Relaxed crystal structures

Na2AgAs (Pnma), relaxed in r2SCAN+rVV10:
{"group": "Pnma", "cell": {"a": 11.38, "b": 5.561, "c": 5.708}, "sites": [["Ag", "4a", 0, 0, 0], ["As", "4c", 0.1498, 0.25, 0.2192], ["Na", "4c", 0.2304, 0.25, 0.6916], ["Na", "4c", 0.918, 0.25, 0.4701]]}

Li2AgAs (Pnma), relaxed in r2SCAN+rVV10:
{"group": "Pnma", "cell": {"a": 9.878, "b": 5.336, "c": 5.331}, "sites": [["Ag", "4a", 0, 0, 0], ["As", "4c", 0.1676, 0.25, 0.2593], ["Li", "4c", 0.2245, 0.25, 0.7216], ["Li", "4c", 0.923, 0.25, 0.4625]]}

Na2AgAs (Cmme), relaxed in r2SCAN+rVV10:
{"group": "Cmme", "cell": {"a": 8.951, "b": 5.631, "c": 7.266}, "sites": [["Ag", "4c", 0, 0, 0], ["As", "4g", 0, 0.25, 0.2934], ["Na", "8n", 0.1666, 0.25, 0.6916]]}

Cs2AgAs (Cmcm), relaxed in r2SCAN+rVV10:
{"group": "Cmcm", "cell": {"a": 11.051, "b": 8.11, "c": 6.347}, "sites": [["Ag", "4a", 0, 0, 0], ["As", "4c", 0, 0.2434, 0.25], ["Cs", "8g", 0.1708, 0.6458, 0.25]]}
